Relaxed structures: P6/mmm LaZn5(11-21) on P63mc AlN(10-10)

2 cells of LaZn5(11-21) on 6 of AlN(10-10), with [1-100] along [1-210]; the film is strained by −0.2% and −0.7% in the plane and +0.5% along its normal. The learned potential PET-MAD placed the film on the substrate, for up to three pairs of terminations. DFT then relaxed up to 6 Å on each side of the interface, with the rest of the substrate held and the rest of the film rigid, and the same atoms of each slab alone.

The interface (84 Al, 12 La, 84 N and 60 Zn atoms), relaxed in r2SCAN+rVV10:
240
Lattice="9.3047 0 0 0 9.9436 0 0 0 44.8" pbc="T T F"
N 3.1 3.088 6.809
N 6.202 3.088 6.809
N 9.303 3.088 6.809
N 3.1 8.06 6.809
N 6.202 8.06 6.809
N 9.303 8.06 6.809
Al 3.099 4.838 7.005
Al 6.2 4.838 7.005
Al 9.302 4.838 7.005
Al 3.099 9.81 7.005
Al 6.2 9.81 7.005
Al 9.302 9.81 7.005
N 1.548 0.605 7.638
N 4.65 0.605 7.638
N 7.751 0.605 7.638
Al 1.55 2.504 7.575
Al 4.652 2.504 7.575
Al 7.753 2.504 7.575
N 1.548 5.576 7.638
N 4.65 5.576 7.638
N 7.751 5.576 7.638
Al 1.55 7.476 7.575
Al 4.652 7.476 7.575
Al 7.753 7.476 7.575
N 1.55 3.065 9.448
N 4.651 3.065 9.448
N 7.753 3.065 9.448
N 1.55 8.037 9.448
N 4.651 8.037 9.448
N 7.753 8.037 9.448
Al 1.55 4.949 9.484
Al 4.651 4.949 9.484
Al 7.753 4.949 9.484
Al 1.55 9.921 9.484
Al 4.651 9.921 9.484
Al 7.753 9.921 9.484
N 3.1 0.586 10.334
N 6.202 0.586 10.334
N 9.303 0.586 10.334
Al 3.1 2.49 10.33
Al 6.202 2.49 10.33
Al 9.304 2.49 10.33
N 3.1 5.558 10.334
N 6.202 5.558 10.334
N 9.303 5.558 10.334
Al 3.1 7.461 10.33
Al 6.202 7.461 10.33
Al 9.304 7.461 10.33
N 0 3.066 12.129
N 3.102 3.066 12.129
N 6.203 3.066 12.129
Al 0 4.963 12.129
Al 3.102 4.963 12.129
Al 6.203 4.963 12.129
N 0 8.038 12.129
N 3.102 8.038 12.129
N 6.203 8.038 12.129
Al 0 9.935 12.129
Al 3.102 9.935 12.129
Al 6.203 9.935 12.129
N 1.551 0.58 13.024
N 4.652 0.58 13.024
N 7.754 0.58 13.024
Al 1.551 2.478 13.024
Al 4.652 2.478 13.024
Al 7.754 2.478 13.024
N 1.551 5.552 13.024
N 4.652 5.552 13.024
N 7.754 5.552 13.024
Al 1.551 7.449 13.024
Al 4.652 7.449 13.024
Al 7.754 7.449 13.024
N 1.551 3.066 14.815
N 4.652 3.066 14.815
N 7.754 3.066 14.815
Al 1.551 4.963 14.815
Al 4.652 4.963 14.815
Al 7.754 4.963 14.815
N 1.551 8.038 14.815
N 4.652 8.038 14.815
N 7.754 8.038 14.815
Al 1.551 9.935 14.815
Al 4.652 9.935 14.815
Al 7.754 9.935 14.815
N 0 0.58 15.71
N 3.102 0.58 15.71
N 6.203 0.58 15.71
Al 0 2.478 15.71
Al 3.102 2.478 15.71
Al 6.203 2.478 15.71
N 0 5.552 15.71
N 3.102 5.552 15.71
N 6.203 5.552 15.71
Al 0 7.449 15.71
Al 3.102 7.449 15.71
Al 6.203 7.449 15.71
N 0 3.066 17.501
N 3.102 3.066 17.501
N 6.203 3.066 17.501
Al 0 4.963 17.501
Al 3.102 4.963 17.501
Al 6.203 4.963 17.501
N 0 8.038 17.501
N 3.102 8.038 17.501
N 6.203 8.038 17.501
Al 0 9.935 17.501
Al 3.102 9.935 17.501
Al 6.203 9.935 17.501
N 1.551 0.58 18.396
N 4.652 0.58 18.396
N 7.754 0.58 18.396
Al 1.551 2.478 18.396
Al 4.652 2.478 18.396
Al 7.754 2.478 18.396
N 1.551 5.552 18.396
N 4.652 5.552 18.396
N 7.754 5.552 18.396
Al 1.551 7.449 18.396
Al 4.652 7.449 18.396
Al 7.754 7.449 18.396
N 1.562 3.064 20.186
N 4.653 3.064 20.2
N 7.75 3.067 20.187
Al 1.562 4.962 20.184
Al 4.66 4.962 20.188
Al 7.758 4.965 20.193
N 1.555 8.039 20.187
N 4.654 8.036 20.2
N 7.743 8.037 20.186
Al 1.548 9.937 20.192
Al 4.645 9.934 20.188
Al 7.744 9.934 20.184
N 3.103 0.579 21.086
N 6.19 0.577 21.08
N 9.29 0.581 21.058
Al 0.005 2.471 21.061
Al 3.1 2.472 21.102
Al 6.207 2.474 21.093
N 0.016 5.553 21.058
N 3.115 5.55 21.08
N 6.202 5.55 21.086
Al 3.099 7.447 21.093
Al 6.206 7.443 21.103
Al 9.3 7.443 21.062
N 0.026 3.084 22.837
N 9.279 8.056 22.838
Al 9.261 0.001 22.86
N 3.095 3.07 22.921
N 6.216 3.071 22.901
Al 0.045 4.973 22.86
Al 3.134 4.965 22.871
Al 6.213 4.962 22.888
N 3.09 8.042 22.901
N 6.212 8.042 22.921
Al 3.093 9.933 22.887
Al 6.173 9.937 22.872
N 1.515 0.585 23.665
N 7.718 0.616 23.734
Al 7.805 2.492 23.745
N 1.588 5.588 23.734
N 7.792 5.556 23.666
Al 1.501 7.463 23.745
N 4.641 0.576 23.787
Al 1.522 2.436 23.795
Al 4.663 2.456 23.79
N 4.665 5.548 23.789
Al 4.643 7.428 23.79
Al 7.784 7.407 23.796
Zn 1.359 0.033 25.57
Zn 7.954 4.999 25.568
Zn 3.945 0.257 25.741
Zn 5.37 5.229 25.743
La 7.084 0.222 25.995
La 2.234 5.193 25.991
Zn 9.251 2.799 26.1
Zn 0.068 7.772 26.1
Zn 4.687 2.793 26.277
Zn 4.633 7.766 26.278
Zn 2.264 2 26.984
Zn 7.056 6.972 26.982
Zn 0 1.236 28.198
Zn 4.706 1.247 28.25
La 6.989 3.813 28.185
Zn 0.015 6.207 28.198
La 2.331 8.785 28.183
Zn 4.616 6.219 28.25
Zn 0.802 3.707 28.358
Zn 3.826 3.742 28.376
Zn 5.495 8.711 28.378
Zn 8.519 8.678 28.359
Zn 7.031 0.527 29.447
Zn 2.29 5.5 29.446
Zn 5.464 2.333 30.525
Zn 8.53 2.329 30.517
Zn 4.693 4.819 30.522
Zn 9.275 4.8 30.527
Zn 0.793 7.301 30.517
Zn 3.857 7.306 30.523
Zn 0.046 9.772 30.527
Zn 4.628 9.79 30.522
La 2.341 2.246 30.587
La 6.982 7.218 30.588
Zn 6.986 4.063 31.688
Zn 2.334 9.035 31.688
Zn 0.793 0.849 32.83
Zn 3.878 0.844 32.831
La 6.987 0.841 32.825
Zn 0.009 3.332 32.828
Zn 4.658 3.335 32.827
La 2.334 5.813 32.825
Zn 5.446 5.821 32.83
Zn 8.531 5.816 32.831
Zn 0.005 8.307 32.827
Zn 4.662 8.304 32.828
Zn 2.334 2.608 33.962
Zn 6.986 7.58 33.962
La 6.987 4.328 35.021
La 2.334 9.3 35.021
Zn 0.033 1.891 35.084
Zn 4.629 1.891 35.084
Zn 0.801 4.365 35.095
Zn 3.864 4.363 35.099
Zn 4.685 6.863 35.084
Zn 9.281 6.862 35.084
Zn 5.454 9.337 35.095
Zn 8.516 9.335 35.099
Zn 6.981 1.146 36.269
Zn 2.329 6.118 36.269
Zn 0.028 0.486 37.344
Zn 4.612 0.49 37.336
Zn 4.68 5.458 37.344
Zn 9.265 5.462 37.336
La 2.329 2.923 37.395
Zn 5.455 2.883 37.408
Zn 8.505 2.882 37.414
Zn 0.802 7.855 37.408
Zn 3.853 7.854 37.414
La 6.982 7.895 37.395
Zn 6.972 4.827 38.076
Zn 2.319 9.799 38.076

The strained slab of P6/mmm LaZn5(11-21) alone (12 La and 60 Zn atoms), relaxed in r2SCAN+rVV10:
72
Lattice="9.3047 0 0 0 9.9436 0 0 0 25.6" pbc="T T F"
Zn 0.891 0.251 6.689
Zn 3.786 0.251 6.689
Zn 5.543 5.223 6.689
Zn 8.438 5.223 6.688
La 6.991 0.213 6.841
La 2.338 5.185 6.841
Zn 4.683 2.713 6.865
Zn 9.297 2.713 6.866
Zn 0.03 7.685 6.865
Zn 4.645 7.685 6.866
Zn 2.338 2.014 7.877
Zn 6.99 6.986 7.877
La 6.991 3.744 9.031
La 2.338 8.716 9.031
Zn 4.71 1.244 9.06
Zn 9.272 1.244 9.06
Zn 0.806 3.74 9.109
Zn 3.87 3.741 9.108
Zn 0.057 6.216 9.06
Zn 4.62 6.216 9.06
Zn 5.459 8.712 9.109
Zn 8.523 8.712 9.108
Zn 6.991 0.533 10.207
Zn 2.338 5.505 10.207
La 2.339 2.243 11.338
Zn 5.439 2.293 11.343
Zn 8.543 2.293 11.343
Zn 4.684 4.774 11.344
Zn 9.297 4.774 11.344
La 6.991 7.214 11.338
Zn 0.787 7.265 11.343
Zn 3.89 7.265 11.343
Zn 0.032 9.745 11.344
Zn 4.645 9.745 11.344
Zn 6.99 4.047 12.477
Zn 2.338 9.019 12.477
Zn 0.797 0.833 13.619
Zn 3.882 0.828 13.621
La 6.99 0.825 13.614
Zn 0.013 3.316 13.618
Zn 4.661 3.319 13.616
La 2.338 5.797 13.614
Zn 5.449 5.805 13.619
Zn 8.534 5.8 13.621
Zn 0.009 8.29 13.616
Zn 4.666 8.288 13.618
Zn 2.337 2.592 14.751
Zn 6.99 7.564 14.751
La 6.99 4.312 15.81
La 2.338 9.284 15.81
Zn 0.037 1.875 15.874
Zn 4.633 1.875 15.873
Zn 0.805 4.349 15.885
Zn 3.868 4.347 15.888
Zn 4.689 6.847 15.874
Zn 9.285 6.846 15.873
Zn 5.457 9.321 15.885
Zn 8.52 9.319 15.888
Zn 6.985 1.13 17.058
Zn 2.333 6.102 17.058
Zn 0.031 0.47 18.134
Zn 4.616 0.474 18.125
Zn 4.684 5.441 18.134
Zn 9.268 5.446 18.125
La 2.333 2.907 18.184
Zn 5.458 2.867 18.197
Zn 8.509 2.866 18.204
Zn 0.806 7.839 18.197
Zn 3.856 7.838 18.204
La 6.986 7.879 18.184
Zn 6.975 4.811 18.865
Zn 2.323 9.783 18.865

The interface (84 Al, 12 La, 84 N and 60 Zn atoms), relaxed in r2SCAN+rVV10:
240
Lattice="9.3047 0 0 0 9.9436 0 0 0 44.8" pbc="T T F"
N 3.1 3.088 7.038
N 6.202 3.088 7.038
N 9.303 3.088 7.038
N 3.1 8.06 7.038
N 6.202 8.06 7.038
N 9.303 8.06 7.038
Al 3.099 4.838 7.234
Al 6.2 4.838 7.234
Al 9.302 4.838 7.234
Al 3.099 9.81 7.234
Al 6.2 9.81 7.234
Al 9.302 9.81 7.234
Al 1.55 2.504 7.804
Al 4.652 2.504 7.804
Al 7.753 2.504 7.804
Al 1.55 7.476 7.804
Al 4.652 7.476 7.804
Al 7.753 7.476 7.804
N 1.548 0.605 7.867
N 4.65 0.605 7.867
N 7.751 0.605 7.867
N 1.548 5.576 7.867
N 4.65 5.576 7.867
N 7.751 5.576 7.867
N 1.55 3.065 9.677
N 4.651 3.065 9.677
N 7.753 3.065 9.677
Al 1.55 4.949 9.713
Al 4.651 4.949 9.713
Al 7.753 4.949 9.713
N 1.55 8.037 9.677
N 4.651 8.037 9.677
N 7.753 8.037 9.677
Al 1.55 9.921 9.713
Al 4.651 9.921 9.713
Al 7.753 9.921 9.713
N 3.1 0.586 10.563
N 6.202 0.586 10.563
N 9.303 0.586 10.563
Al 3.1 2.49 10.56
Al 6.202 2.49 10.56
Al 9.304 2.49 10.56
N 3.1 5.558 10.563
N 6.202 5.558 10.563
N 9.303 5.558 10.563
Al 3.1 7.461 10.56
Al 6.202 7.461 10.56
Al 9.304 7.461 10.56
N 0 3.066 12.358
N 3.102 3.066 12.358
N 6.203 3.066 12.358
Al 0 4.963 12.358
Al 3.102 4.963 12.358
Al 6.203 4.963 12.358
N 0 8.038 12.358
N 3.102 8.038 12.358
N 6.203 8.038 12.358
Al 0 9.935 12.358
Al 3.102 9.935 12.358
Al 6.203 9.935 12.358
N 1.551 0.58 13.253
N 4.652 0.58 13.253
N 7.754 0.58 13.253
Al 1.551 2.478 13.253
Al 4.652 2.478 13.253
Al 7.754 2.478 13.253
N 1.551 5.552 13.253
N 4.652 5.552 13.253
N 7.754 5.552 13.253
Al 1.551 7.449 13.253
Al 4.652 7.449 13.253
Al 7.754 7.449 13.253
N 1.551 3.066 15.044
N 4.652 3.066 15.044
N 7.754 3.066 15.044
Al 1.551 4.963 15.044
Al 4.652 4.963 15.044
Al 7.754 4.963 15.044
N 1.551 8.038 15.044
N 4.652 8.038 15.044
N 7.754 8.038 15.044
Al 1.551 9.935 15.044
Al 4.652 9.935 15.044
Al 7.754 9.935 15.044
N 0 0.58 15.939
N 3.102 0.58 15.939
N 6.203 0.58 15.939
Al 0 2.478 15.939
Al 3.102 2.478 15.939
Al 6.203 2.478 15.939
N 0 5.552 15.939
N 3.102 5.552 15.939
N 6.203 5.552 15.939
Al 0 7.449 15.939
Al 3.102 7.449 15.939
Al 6.203 7.449 15.939
N 0 3.066 17.73
N 3.102 3.066 17.73
N 6.203 3.066 17.73
Al 0 4.963 17.73
Al 3.102 4.963 17.73
Al 6.203 4.963 17.73
N 0 8.038 17.73
N 3.102 8.038 17.73
N 6.203 8.038 17.73
Al 0 9.935 17.73
Al 3.102 9.935 17.73
Al 6.203 9.935 17.73
N 1.551 0.58 18.625
N 4.652 0.58 18.625
N 7.754 0.58 18.625
Al 1.551 2.478 18.625
Al 4.652 2.478 18.625
Al 7.754 2.478 18.625
N 1.551 5.552 18.625
N 4.652 5.552 18.625
N 7.754 5.552 18.625
Al 1.551 7.449 18.625
Al 4.652 7.449 18.625
Al 7.754 7.449 18.625
N 1.534 3.068 20.416
N 4.658 3.066 20.414
N 7.76 3.069 20.423
Al 1.539 4.966 20.421
Al 4.654 4.967 20.424
Al 7.744 4.968 20.422
N 1.545 8.038 20.414
N 4.669 8.039 20.416
N 7.749 8.041 20.423
Al 1.549 9.939 20.425
Al 4.665 9.938 20.42
Al 7.765 9.939 20.422
N 0 0.583 21.335
N 3.109 0.58 21.294
N 6.222 0.583 21.32
Al 3.092 2.469 21.274
Al 6.212 2.481 21.308
Al 9.302 2.475 21.336
N 3.095 5.552 21.294
N 6.203 5.555 21.335
N 9.286 5.554 21.32
Al 3.111 7.441 21.273
Al 6.207 7.447 21.336
Al 9.296 7.452 21.307
N 3.091 3.083 23.049
N 3.113 8.055 23.048
N 6.202 3.091 23.106
Al 3.086 4.968 23.105
Al 9.257 4.963 23.119
N 0.002 8.063 23.105
Al 3.118 9.94 23.104
Al 6.252 9.935 23.118
Al 0.009 0.02 23.159
N 9.295 3.073 23.157
Al 6.194 4.992 23.158
N 6.213 8.046 23.157
N 1.59 0.629 23.948
N 4.682 0.568 23.942
Al 4.609 2.415 23.872
N 1.522 5.539 23.943
N 4.614 5.601 23.948
Al 1.594 7.386 23.869
Al 1.584 2.482 23.993
Al 4.619 7.454 23.993
N 7.763 0.597 24.07
Al 7.734 2.469 24.051
N 7.745 5.571 24.067
Al 7.776 7.442 24.051
Zn 1.932 0.563 25.989
Zn 5.565 3.389 25.953
Zn 4.29 5.532 25.99
Zn 0.661 8.364 25.955
Zn 8.508 0.495 26.137
Zn 7.017 5.468 26.13
La 5.339 0.357 26.268
La 0.885 5.332 26.274
Zn 3.128 2.937 26.404
Zn 3.099 7.91 26.404
Zn 7.833 2.954 26.593
Zn 7.698 7.924 26.593
Zn 0.792 2.265 27.507
Zn 5.435 7.235 27.509
Zn 3.141 1.514 28.584
Zn 3.087 6.486 28.583
Zn 7.687 1.534 28.664
Zn 2.365 3.992 28.695
Zn 8.563 4.052 28.696
La 5.442 4.162 28.741
Zn 7.846 6.505 28.665
Zn 3.865 8.964 28.696
Zn 6.97 9.025 28.694
La 0.789 9.133 28.742
Zn 5.398 0.802 29.824
Zn 0.83 5.774 29.823
Zn 3.112 0.116 30.944
Zn 7.768 0.113 30.945
La 0.788 2.594 30.942
Zn 3.9 2.602 30.947
Zn 6.985 2.597 30.948
Zn 3.116 5.085 30.945
Zn 7.764 5.088 30.944
Zn 2.332 7.568 30.948
La 5.441 7.566 30.942
Zn 8.552 7.574 30.947
Zn 5.441 4.35 32.087
Zn 0.788 9.322 32.087
Zn 2.335 1.135 33.21
Zn 8.54 1.137 33.206
La 5.439 1.181 33.187
Zn 3.114 3.634 33.192
Zn 7.761 3.634 33.192
Zn 3.888 6.109 33.206
Zn 6.987 6.107 33.21
La 0.786 6.152 33.187
Zn 3.109 8.605 33.192
Zn 7.766 8.606 33.192
Zn 0.784 2.898 34.316
Zn 5.436 7.87 34.316
Zn 2.288 4.679 35.423
Zn 8.582 4.68 35.422
Zn 3.929 9.652 35.422
Zn 6.941 9.651 35.423
Zn 3.078 2.216 35.464
Zn 7.794 2.216 35.463
La 5.438 4.652 35.487
Zn 3.142 7.188 35.463
Zn 7.73 7.188 35.464
La 0.785 9.623 35.487
Zn 5.435 1.455 36.673
Zn 0.783 6.427 36.673
Zn 3.033 0.763 37.65
Zn 7.686 5.735 37.65
Zn 7.828 0.758 37.654
La 0.782 3.2 37.716
Zn 3.176 5.73 37.654
La 5.434 8.172 37.716
Zn 6.897 3.248 37.825
Zn 3.967 3.251 37.816
Zn 2.245 8.22 37.825
Zn 8.62 8.223 37.816

The strained slab of P6/mmm LaZn5(11-21) alone (12 La and 60 Zn atoms), relaxed in r2SCAN+rVV10:
72
Lattice="9.3047 0 0 0 9.9436 0 0 0 25.6" pbc="T T F"
Zn 5.448 3.604 6.708
Zn 0.796 8.576 6.708
La 5.448 0.467 7.381
Zn 2.281 0.597 7.36
Zn 8.614 0.595 7.363
La 0.795 5.439 7.381
Zn 3.962 5.567 7.362
Zn 6.933 5.568 7.36
Zn 3.18 2.97 7.465
Zn 7.717 2.971 7.465
Zn 3.064 7.942 7.465
Zn 7.833 7.942 7.465
Zn 0.796 2.353 8.474
Zn 5.448 7.324 8.474
Zn 3.198 1.586 9.692
Zn 7.7 1.586 9.692
Zn 2.35 4.069 9.691
Zn 8.549 4.069 9.691
Zn 3.048 6.558 9.692
Zn 7.85 6.558 9.692
Zn 3.897 9.04 9.691
Zn 7.002 9.04 9.691
La 5.45 4.122 9.78
La 0.798 9.093 9.78
Zn 5.449 0.822 10.845
Zn 0.796 5.793 10.845
Zn 3.12 0.126 11.985
Zn 7.777 0.124 11.986
La 0.797 2.604 11.983
Zn 3.908 2.612 11.988
Zn 6.993 2.607 11.989
Zn 3.124 5.096 11.986
Zn 7.772 5.098 11.985
Zn 2.341 7.579 11.989
La 5.449 7.576 11.983
Zn 8.56 7.584 11.988
Zn 5.449 4.36 13.128
Zn 0.797 9.332 13.128
Zn 8.549 1.148 14.247
La 5.447 1.191 14.228
Zn 3.123 3.645 14.233
Zn 7.77 3.644 14.233
Zn 3.897 6.12 14.247
La 0.795 6.163 14.228
Zn 3.117 8.616 14.233
Zn 7.775 8.617 14.233
Zn 2.344 1.146 14.251
Zn 6.996 6.118 14.251
Zn 0.792 2.908 15.357
Zn 5.445 7.88 15.357
Zn 3.086 2.227 16.505
Zn 7.803 2.227 16.504
Zn 2.297 4.69 16.464
La 5.446 4.662 16.528
Zn 8.59 4.691 16.463
Zn 3.15 7.199 16.504
Zn 7.739 7.199 16.505
La 0.794 9.634 16.528
Zn 3.938 9.662 16.463
Zn 6.949 9.662 16.464
Zn 5.443 1.466 17.714
Zn 0.791 6.438 17.714
Zn 3.042 0.773 18.691
Zn 7.837 0.768 18.695
Zn 3.184 5.74 18.695
Zn 7.694 5.745 18.691
La 0.791 3.21 18.757
La 5.443 8.182 18.757
Zn 3.976 3.261 18.857
Zn 6.906 3.258 18.866
Zn 2.254 8.23 18.866
Zn 8.628 8.233 18.857
